Relaxed surfaces of Hf2Bi (C2/m)

Miller indices refer to the conventional cell with roughly a = 10.9 Å, b = 3.9 Å, c = 7.3 Å, beta = 114.2°. A slab's termination, or an adsorbate's site, needn't be the most stable one. Unless it was free, the lattice is the bulk crystal's, which may come from another functional.

A (001) slab (4 Bi and 8 Hf atoms), relaxed in r2SCAN:
12
Lattice="3.8464 0 0 -1.9232 5.4549 0 0 0 26.6153" pbc="T T F"
Bi 1.923 2.828 7.413
Hf 0 0.542 8.26
Hf 0 3.912 9.582
Hf 1.923 1.448 10.329
Hf 1.923 4.8 11.768
Bi 0 2.483 12.407
Bi 0 5.403 14.208
Hf 1.923 3.087 14.847
Hf 0 0.984 16.286
Hf 0 3.974 17.033
Hf 1.923 1.889 18.355
Bi 1.923 5.058 19.202
